Relaxed structures from a DFT study of these cases:
- the reaction HexSH → C6H13S* + H* (by C-H scission; HexSH = hexanethiol) on bare W(110)
- the reaction HexSH → C6H13S* + H* (by S-H scission; HexSH = hexanethiol) on bare W(110)
- hexanethiol adsorbed on bare W(110)

They can include metastable forms and reference structures, such as a clean host or a free molecule. Learned potentials proposed many of the starting structures, and made any amorphous part.

A slab (C6H14SW64), relaxed in r2SCAN+rVV10 with the first 32 atoms held:
85
Lattice="10.9511 0 0 -3.6504 10.3248 0 0 0 30" pbc="T T F"
W 0.913 1.291 6
W 3.65 1.291 6
W 6.388 1.291 6
W 9.126 1.291 6
W 0 3.872 6
W 2.738 3.872 6
W 5.476 3.872 6
W 8.213 3.872 6
W -0.913 6.453 6
W 1.825 6.453 6
W 4.563 6.453 6
W 7.301 6.453 6
W -1.825 9.034 6
W 0.913 9.034 6
W 3.65 9.034 6
W 6.388 9.034 6
W 0 0 8.235
W 2.738 0 8.235
W 5.476 0 8.235
W 8.213 0 8.235
W -0.913 2.581 8.235
W 1.825 2.581 8.235
W 4.563 2.581 8.235
W 7.301 2.581 8.235
W -1.825 5.162 8.235
W 0.913 5.162 8.235
W 3.65 5.162 8.235
W 6.388 5.162 8.235
W -2.738 7.744 8.235
W 0 7.744 8.235
W 2.738 7.744 8.235
W 5.476 7.744 8.235
W 0.912 1.291 10.478
W 3.651 1.277 10.468
W 6.381 1.295 10.48
W 9.124 1.29 10.476
W -0.002 3.873 10.472
W 2.745 3.869 10.487
W 5.466 3.875 10.486
W 8.214 3.869 10.47
W -0.911 6.452 10.48
W 1.833 6.45 10.484
W 4.563 6.468 10.469
W 7.303 6.451 10.478
W -1.826 9.03 10.482
W 0.914 9.032 10.475
W 3.65 9.037 10.476
W 6.39 9.038 10.482
W 5.476 0.001 12.639
W 8.21 0.003 12.644
W 1.8 2.566 12.614
W 7.317 2.594 12.639
W 10.035 2.586 12.639
W -1.82 5.161 12.644
W 0.896 5.153 12.647
W 6.412 5.175 12.616
W -0.001 7.74 12.644
W 2.733 7.739 12.645
W 5.472 7.749 12.634
W 8.212 7.743 12.648
W -3.647 10.321 12.645
W -0.911 10.317 12.635
W 4.595 2.553 12.701
W 3.62 5.187 12.707
S 4.094 3.866 14.684
H 7.935 0.314 15.38
H 3.06 3.542 15.514
H 6.217 4.458 15.539
H 10.089 1.66 15.61
H 7.72 2.723 15.639
H 5.558 1.502 15.831
C 5.259 4.299 16.043
H 6.624 10.314 16.135
C 8.251 0.767 16.335
C 9.762 0.929 16.358
H 4.901 5.258 16.424
C 7.518 2.09 16.518
C 6.017 1.93 16.731
H 7.938 0.059 17.11
C 5.311 3.228 17.12
H 10.104 1.282 17.336
H 7.95 2.625 17.374
H 5.851 1.202 17.532
H 4.289 3.014 17.453
H 5.82 3.669 17.985

A slab (C6H14SW64), relaxed in r2SCAN+rVV10 with the first 32 atoms held:
85
Lattice="10.9511 0 0 -3.6504 10.3248 0 0 0 30" pbc="T T F"
W 0.913 1.291 6
W 3.65 1.291 6
W 6.388 1.291 6
W 9.126 1.291 6
W 0 3.872 6
W 2.738 3.872 6
W 5.476 3.872 6
W 8.213 3.872 6
W -0.913 6.453 6
W 1.825 6.453 6
W 4.563 6.453 6
W 7.301 6.453 6
W -1.825 9.034 6
W 0.913 9.034 6
W 3.65 9.034 6
W 6.388 9.034 6
W 0 0 8.235
W 2.738 0 8.235
W 5.476 0 8.235
W 8.213 0 8.235
W -0.913 2.581 8.235
W 1.825 2.581 8.235
W 4.563 2.581 8.235
W 7.301 2.581 8.235
W -1.825 5.162 8.235
W 0.913 5.162 8.235
W 3.65 5.162 8.235
W 6.388 5.162 8.235
W -2.738 7.744 8.235
W 0 7.744 8.235
W 2.738 7.744 8.235
W 5.476 7.744 8.235
W 0.914 1.289 10.477
W 3.65 1.294 10.475
W 6.39 1.293 10.48
W 9.125 1.287 10.483
W 0.001 3.857 10.468
W 2.731 3.875 10.481
W 5.476 3.873 10.478
W 8.212 3.874 10.48
W -0.905 6.449 10.487
W 4.564 6.449 10.469
W 1.817 6.456 10.484
W 7.299 6.454 10.472
W -1.819 9.03 10.485
W 0.91 9.048 10.47
W 3.652 9.033 10.475
W 6.388 9.034 10.479
W 5.472 0.009 12.634
W 8.213 0.003 12.649
W -0.91 2.574 12.637
W 1.828 2.581 12.642
W 4.563 2.578 12.636
W 7.302 2.575 12.645
W 9.105 5.149 12.615
W 3.663 5.166 12.642
W 5.481 7.748 12.635
W 8.198 7.736 12.646
W 2.764 7.761 12.608
W -0.918 10.324 12.648
W 7.299 10.322 12.646
W 0.945 5.139 12.7
W 6.386 5.162 12.652
W -0.032 7.771 12.707
S 0.538 6.49 14.68
H 6.074 5.187 15.103
H 3.483 5.002 15.246
H 2.541 7.525 15.411
H -0.444 6.166 15.573
H 7.291 7.245 15.895
C 1.747 7.014 15.968
H 4.707 7.065 15.95
H 8.241 5.778 16.15
C 6.105 5.455 16.179
C 3.579 5.252 16.318
C 4.795 6.142 16.538
C 7.332 6.305 16.454
H 1.205 7.765 16.546
H 6.179 4.494 16.699
H 3.739 4.29 16.818
C 2.267 5.857 16.815
H 1.498 5.08 16.878
H 7.414 6.545 17.517
H 4.83 6.448 17.592
H 2.412 6.221 17.838

A slab (C6H14SW64), relaxed in r2SCAN+rVV10 with the first 32 atoms held:
85
Lattice="10.9511 0 0 -3.6504 10.3248 0 0 0 30" pbc="T T F"
W 0.913 1.291 6
W 3.65 1.291 6
W 6.388 1.291 6
W 9.126 1.291 6
W 0 3.872 6
W 2.738 3.872 6
W 5.476 3.872 6
W 8.213 3.872 6
W -0.913 6.453 6
W 1.825 6.453 6
W 4.563 6.453 6
W 7.301 6.453 6
W -1.825 9.034 6
W 0.913 9.034 6
W 3.65 9.034 6
W 6.388 9.034 6
W 0 0 8.235
W 2.738 0 8.235
W 5.476 0 8.235
W 8.213 0 8.235
W -0.913 2.581 8.235
W 1.825 2.581 8.235
W 4.563 2.581 8.235
W 7.301 2.581 8.235
W -1.825 5.162 8.235
W 0.913 5.162 8.235
W 3.65 5.162 8.235
W 6.388 5.162 8.235
W -2.738 7.744 8.235
W 0 7.744 8.235
W 2.738 7.744 8.235
W 5.476 7.744 8.235
W 3.659 1.314 10.448
W 0.919 1.288 10.484
W 6.394 1.29 10.481
W 9.136 1.283 10.482
W 0.003 3.872 10.471
W 2.737 3.876 10.476
W 5.476 3.872 10.479
W 8.216 3.864 10.48
W 7.283 6.439 10.456
W -0.925 6.456 10.486
W 1.816 6.459 10.485
W 4.558 6.453 10.477
W -1.822 9.032 10.485
W 0.906 9.043 10.485
W 3.652 9.03 10.471
W 6.394 9.027 10.488
W 2.738 0.044 12.646
W 5.483 0 12.63
W -0.896 2.586 12.644
W 1.824 2.589 12.638
W 4.565 2.579 12.639
W 7.306 2.583 12.638
W 3.669 5.153 12.638
W 6.395 5.165 12.632
W 9.123 5.157 12.631
W 5.467 7.741 12.648
W 4.564 10.309 12.643
W 10.907 0.03 12.671
W 0.912 5.155 12.664
W 0.023 7.726 12.713
W 2.747 7.744 12.664
W 8.177 7.718 12.679
H 1.291 6.831 13.8
S -1.405 8.781 14.39
H 4.696 2.431 15.075
H 1.117 10.258 15.12
H 2.804 1.146 15.998
H 2.7 3.692 15.974
H 4.194 4.617 16.131
C 4.473 2.466 16.164
H 0.918 8.112 16.2
C -1.139 8.71 16.217
C 0.931 10.265 16.209
C 3.759 1.177 16.539
C 3.673 3.718 16.473
H -1.496 7.719 16.503
H 5.459 2.507 16.638
C 0.313 8.927 16.612
H -1.811 9.466 16.626
H 5.572 0.015 16.669
H 3.5 3.814 17.548
H 3.513 1.192 17.609
H 0.349 8.822 17.703

A slab (C6H14SW64), relaxed in r2SCAN+rVV10 with the first 32 atoms held:
85
Lattice="10.9511 0 0 -3.6504 10.3248 0 0 0 30" pbc="T T F"
W 0.913 1.291 6
W 3.65 1.291 6
W 6.388 1.291 6
W 9.126 1.291 6
W 0 3.872 6
W 2.738 3.872 6
W 5.476 3.872 6
W 8.213 3.872 6
W -0.913 6.453 6
W 1.825 6.453 6
W 4.563 6.453 6
W 7.301 6.453 6
W -1.825 9.034 6
W 0.913 9.034 6
W 3.65 9.034 6
W 6.388 9.034 6
W 0 0 8.235
W 2.738 0 8.235
W 5.476 0 8.235
W 8.213 0 8.235
W -0.913 2.581 8.235
W 1.825 2.581 8.235
W 4.563 2.581 8.235
W 7.301 2.581 8.235
W -1.825 5.162 8.235
W 0.913 5.162 8.235
W 3.65 5.162 8.235
W 6.388 5.162 8.235
W -2.738 7.744 8.235
W 0 7.744 8.235
W 2.738 7.744 8.235
W 5.476 7.744 8.235
W 0.914 1.289 10.476
W 3.654 1.29 10.468
W 6.389 1.29 10.478
W 9.123 1.288 10.482
W -0.014 3.869 10.47
W 2.731 3.879 10.484
W 5.47 3.876 10.482
W 8.211 3.872 10.474
W -0.906 6.448 10.484
W 1.83 6.447 10.488
W 4.577 6.457 10.468
W 7.304 6.453 10.475
W -1.824 9.034 10.479
W 0.911 9.034 10.47
W 3.649 9.034 10.479
W 6.391 9.037 10.483
W 5.472 0.004 12.643
W 8.216 0 12.648
W 10.948 0.001 12.648
W 1.821 2.554 12.609
W 4.564 2.564 12.639
W 7.3 2.581 12.643
W 10.028 2.582 12.634
W -1.827 5.167 12.646
W 6.388 5.158 12.644
W -2.737 7.745 12.643
W 5.483 7.742 12.635
W 0.004 7.763 12.646
W 2.742 7.773 12.615
W -0.908 10.321 12.639
W 3.683 5.141 12.702
W 0.874 5.183 12.707
S 2.282 5.09 14.683
H 2.113 2.831 15.316
H 2.272 6.109 15.593
H 4.489 3.617 15.783
H 4.785 1.169 15.889
C 2.356 3.721 15.909
H 3.06 0.912 16.024
H 1.557 8.966 15.979
H -0.179 8.698 16.068
C 3.969 1.071 16.619
C 3.718 3.619 16.565
H 1.542 3.898 16.617
C 0.713 8.89 16.671
H 3.89 4.515 17.172
H 0.876 8.022 17.316
C 3.867 2.361 17.426
C 0.563 10.168 17.487
H 4.774 2.47 18.029
H 5.115 0.003 18.089
H 3.035 2.293 18.137
H -0.264 10.058 18.197

A slab (C6H14SW64), relaxed in r2SCAN+rVV10 with the first 32 atoms held:
85
Lattice="10.9511 0 0 -3.6504 10.3248 0 0 0 30" pbc="T T F"
W 0.913 1.291 6
W 3.65 1.291 6
W 6.388 1.291 6
W 9.126 1.291 6
W 0 3.872 6
W 2.738 3.872 6
W 5.476 3.872 6
W 8.213 3.872 6
W -0.913 6.453 6
W 1.825 6.453 6
W 4.563 6.453 6
W 7.301 6.453 6
W -1.825 9.034 6
W 0.913 9.034 6
W 3.65 9.034 6
W 6.388 9.034 6
W 0 0 8.235
W 2.738 0 8.235
W 5.476 0 8.235
W 8.213 0 8.235
W -0.913 2.581 8.235
W 1.825 2.581 8.235
W 4.563 2.581 8.235
W 7.301 2.581 8.235
W -1.825 5.162 8.235
W 0.913 5.162 8.235
W 3.65 5.162 8.235
W 6.388 5.162 8.235
W -2.738 7.744 8.235
W 0 7.744 8.235
W 2.738 7.744 8.235
W 5.476 7.744 8.235
W -0.019 3.852 10.445
W 3.662 9.059 10.446
W 0.915 1.283 10.478
W 3.654 1.29 10.473
W 6.386 1.296 10.479
W 9.126 1.29 10.477
W 2.727 3.877 10.488
W 5.464 3.881 10.493
W 8.207 3.872 10.477
W -0.905 6.447 10.487
W 1.828 6.451 10.481
W 4.554 6.462 10.488
W 7.303 6.45 10.472
W -1.815 9.025 10.484
W 0.921 9.029 10.489
W 6.397 9.034 10.479
W 0.003 0 12.641
W 2.758 0.006 12.638
W 5.481 0.015 12.645
W -0.908 2.579 12.628
W 1.82 2.576 12.629
W 7.319 2.567 12.643
W 9.115 5.149 12.636
W 5.478 7.75 12.627
W 8.215 7.721 12.647
W 4.566 10.32 12.63
W 4.558 2.576 12.671
W 0.869 5.124 12.655
W 3.665 5.15 12.733
W 6.389 5.166 12.667
W -0.033 7.774 12.68
W 2.761 7.797 12.659
H 4.941 4.251 13.809
S 2.146 6.219 14.364
H -0.068 7.986 15.189
H -2.523 7.402 15.29
H 7.756 5.059 15.878
H -0.753 5.763 15.969
C 2.072 6.277 16.209
H 6.503 6.217 16.32
C -2.441 7.038 16.331
C -0.027 7.773 16.275
H 2.028 8.409 16.371
H 1.529 5.374 16.492
C 7.526 5.901 16.539
H 3.111 6.195 16.532
C -0.993 6.64 16.586
C 1.422 7.558 16.7
H -0.384 8.702 16.733
H -2.705 7.897 16.958
H 7.557 5.535 17.569
H -0.878 6.326 17.632
H 1.478 7.538 17.796

A slab (C6H14SW64), relaxed in r2SCAN+rVV10 with the first 32 atoms held:
85
Lattice="10.9511 0 0 -3.6504 10.3248 0 0 0 30" pbc="T T F"
W 0.913 1.291 6
W 3.65 1.291 6
W 6.388 1.291 6
W 9.126 1.291 6
W 0 3.872 6
W 2.738 3.872 6
W 5.476 3.872 6
W 8.213 3.872 6
W -0.913 6.453 6
W 1.825 6.453 6
W 4.563 6.453 6
W 7.301 6.453 6
W -1.825 9.034 6
W 0.913 9.034 6
W 3.65 9.034 6
W 6.388 9.034 6
W 0 0 8.235
W 2.738 0 8.235
W 5.476 0 8.235
W 8.213 0 8.235
W -0.913 2.581 8.235
W 1.825 2.581 8.235
W 4.563 2.581 8.235
W 7.301 2.581 8.235
W -1.825 5.162 8.235
W 0.913 5.162 8.235
W 3.65 5.162 8.235
W 6.388 5.162 8.235
W -2.738 7.744 8.235
W 0 7.744 8.235
W 2.738 7.744 8.235
W 5.476 7.744 8.235
W 0.917 1.292 10.481
W 3.651 1.29 10.477
W 6.387 1.288 10.471
W 9.124 1.294 10.472
W -0.003 3.869 10.483
W 2.74 3.87 10.482
W 5.477 3.87 10.468
W 8.213 3.874 10.474
W -0.914 6.454 10.476
W 1.813 6.451 10.474
W 4.558 6.457 10.486
W 7.297 6.459 10.48
W -1.822 9.033 10.473
W 0.919 9.029 10.484
W 3.656 9.027 10.49
W 6.397 9.041 10.47
W 0.015 -0.001 12.629
W 2.74 0.001 12.645
W 5.461 0.012 12.639
W 8.207 0.023 12.637
W -0.909 2.589 12.635
W 1.825 2.583 12.648
W 4.569 2.574 12.647
W 7.296 2.592 12.628
W 3.643 5.127 12.614
W 6.39 5.137 12.644
W -1.827 5.165 12.644
W 0.906 5.164 12.643
W -2.736 7.739 12.643
W 0.001 7.747 12.648
W 5.513 7.702 12.691
W 2.704 7.767 12.716
S 4.143 7.621 14.68
H 5.077 10.167 14.665
H 7.152 0.318 15.425
H 10.776 0.209 15.45
H 4.179 6.504 15.459
C 4.486 10.219 15.626
H 2.207 0.995 15.92
H 8.869 1.842 16.033
C 4.368 8.801 16.117
H 0.238 2.49 16.28
C 10.47 0.485 16.475
C 8.987 0.843 16.469
H 5.284 8.447 16.593
H 3.514 8.646 16.778
C 1.883 1.265 16.931
C 0.406 1.631 16.94
H 7.009 9.921 17.089
H 2.506 2.098 17.263
H 8.597 0.899 17.491
H 2.084 0.411 17.583
H 0.1 1.946 17.944

A slab (C6H14SW64), relaxed in r2SCAN+rVV10 with the first 32 atoms held:
85
Lattice="10.9511 0 0 -3.6504 10.3248 0 0 0 30" pbc="T T F"
W 0.913 1.291 6
W 3.65 1.291 6
W 6.388 1.291 6
W 9.126 1.291 6
W 0 3.872 6
W 2.738 3.872 6
W 5.476 3.872 6
W 8.213 3.872 6
W -0.913 6.453 6
W 1.825 6.453 6
W 4.563 6.453 6
W 7.301 6.453 6
W -1.825 9.034 6
W 0.913 9.034 6
W 3.65 9.034 6
W 6.388 9.034 6
W 0 0 8.235
W 2.738 0 8.235
W 5.476 0 8.235
W 8.213 0 8.235
W -0.913 2.581 8.235
W 1.825 2.581 8.235
W 4.563 2.581 8.235
W 7.301 2.581 8.235
W -1.825 5.162 8.235
W 0.913 5.162 8.235
W 3.65 5.162 8.235
W 6.388 5.162 8.235
W -2.738 7.744 8.235
W 0 7.744 8.235
W 2.738 7.744 8.235
W 5.476 7.744 8.235
W 0.921 1.289 10.486
W 3.668 1.304 10.452
W 6.394 1.288 10.477
W 9.134 1.285 10.482
W 0.002 3.87 10.472
W 2.737 3.876 10.478
W 5.477 3.871 10.476
W 8.216 3.866 10.478
W 7.294 6.433 10.453
W -0.922 6.458 10.487
W 1.818 6.458 10.486
W 4.56 6.452 10.477
W -1.831 9.038 10.486
W 0.906 9.044 10.486
W 3.653 9.033 10.469
W 6.394 9.025 10.486
W 5.472 0 12.649
W -0.895 2.588 12.645
W 1.829 2.598 12.635
W 4.568 2.575 12.628
W 7.308 2.578 12.64
W 3.678 5.142 12.639
W -1.827 5.166 12.644
W 6.399 5.161 12.631
W 5.461 7.736 12.634
W 4.567 10.308 12.637
W 2.772 0.022 12.667
W 10.905 0.034 12.7
W 0.915 5.15 12.667
W 0.024 7.725 12.668
W 2.752 7.74 12.659
W 8.207 7.699 12.677
H 1.293 6.829 13.77
S -2.262 9.346 14.38
H 2.02 10.282 15.214
H 0.238 8.584 15.575
H 5.339 2.404 15.729
H 3.463 0.693 15.999
H 7.006 1.898 16.006
C -2.444 9.497 16.209
C 5.542 0.313 16.257
C 5.976 1.764 16.349
H 1.297 0.243 16.399
H 7.482 9.179 16.408
C 0.038 8.949 16.591
C 4.094 0.09 16.665
H -1.632 7.602 16.788
H 2.556 9.999 16.849
C -1.417 8.661 16.956
H 0.683 8.356 17.247
H 5.91 2.13 17.377
H 3.932 0.475 17.68
H -1.58 8.85 18.023

A slab (C6H14SW64), relaxed in r2SCAN+rVV10 with the first 32 atoms held:
85
Lattice="10.9511 0 0 -3.6504 10.3248 0 0 0 30" pbc="T T F"
W 0.913 1.291 6
W 3.65 1.291 6
W 6.388 1.291 6
W 9.126 1.291 6
W 0 3.872 6
W 2.738 3.872 6
W 5.476 3.872 6
W 8.213 3.872 6
W -0.913 6.453 6
W 1.825 6.453 6
W 4.563 6.453 6
W 7.301 6.453 6
W -1.825 9.034 6
W 0.913 9.034 6
W 3.65 9.034 6
W 6.388 9.034 6
W 0 0 8.235
W 2.738 0 8.235
W 5.476 0 8.235
W 8.213 0 8.235
W -0.913 2.581 8.235
W 1.825 2.581 8.235
W 4.563 2.581 8.235
W 7.301 2.581 8.235
W -1.825 5.162 8.235
W 0.913 5.162 8.235
W 3.65 5.162 8.235
W 6.388 5.162 8.235
W -2.738 7.744 8.235
W 0 7.744 8.235
W 2.738 7.744 8.235
W 5.476 7.744 8.235
W 0.919 1.291 10.478
W 3.661 1.279 10.485
W 6.395 1.284 10.484
W 9.134 1.3 10.463
W 0 3.869 10.481
W 2.741 3.868 10.478
W 5.478 3.87 10.466
W 8.212 3.876 10.474
W 1.808 6.437 10.458
W -0.919 6.451 10.479
W 4.557 6.459 10.481
W 7.295 6.459 10.481
W -1.822 9.034 10.479
W 0.917 9.027 10.485
W 3.653 9.033 10.491
W 6.391 9.048 10.475
W 10.933 0.019 12.639
W -0.906 2.575 12.624
W 1.82 2.584 12.644
W 4.554 2.582 12.636
W 7.286 2.611 12.64
W 3.655 5.129 12.62
W -1.816 5.173 12.642
W 0.908 5.155 12.636
W 6.385 5.161 12.633
W 0.018 7.728 12.643
W 5.487 0.029 12.707
W 8.217 0.03 12.681
W -2.736 7.736 12.662
W 2.689 7.723 12.66
W 5.494 7.729 12.704
W -0.882 10.32 12.666
H -2.372 9.43 13.721
S 4.052 7.904 14.629
H 6.006 0.114 14.677
C 7.15 0.259 14.689
H 6.988 2.46 14.779
H 9.45 1.706 15.293
C 7.302 1.602 15.437
H 8.539 4.027 15.632
C 3.958 9.449 15.608
H 4.075 7.024 15.675
C 8.665 1.925 16.034
H 4.97 9.621 15.976
H 6.54 1.673 16.228
H -0.034 3.559 16.206
C 8.781 3.377 16.483
H 3.282 9.267 16.453
H 8.864 1.271 16.891
C -0.777 3.712 16.994
H 8.03 3.585 17.253
H -0.712 4.752 17.315
H -0.502 3.079 17.842
